Relaxed structures from a DFT study of the gas-phase abstraction MoO2Cl2 + SiCl3 → MoO2Cl + SiCl4

They can include metastable forms and fragments. Learned potentials proposed many of the starting structures.

The products' complex (5 Cl, 1 Mo, 2 O and 1 Si atoms, doublet), relaxed in ωB97X-D3(BJ):
9
pbc="F F F"
Mo -0.553 -1.292 1.085
Cl 0.463 -1.516 3.145
Cl 1.366 0.242 0.473
O -0.604 -2.723 0.206
O -1.967 -0.377 1.097
Cl -0.801 2.55 -0.44
Si 0.489 1.214 -1.163
Cl 2.01 2.089 -2.131
Cl -0.403 -0.186 -2.273

The reactants' complex (5 Cl, 1 Mo, 2 O and 1 Si atoms, doublet), relaxed in ωB97X-D3(BJ):
9
pbc="F F F"
Mo -1.759 -0.508 0.467
Cl -0.686 -0.191 2.404
Cl -3.935 -0.026 0.689
O -1.106 0.45 -0.724
O -1.601 -2.078 -0.031
Cl 3.775 0.876 -1.864
Si 1.901 0.664 -1.079
Cl 1.659 2.029 0.418
Cl 1.752 -1.215 -0.279
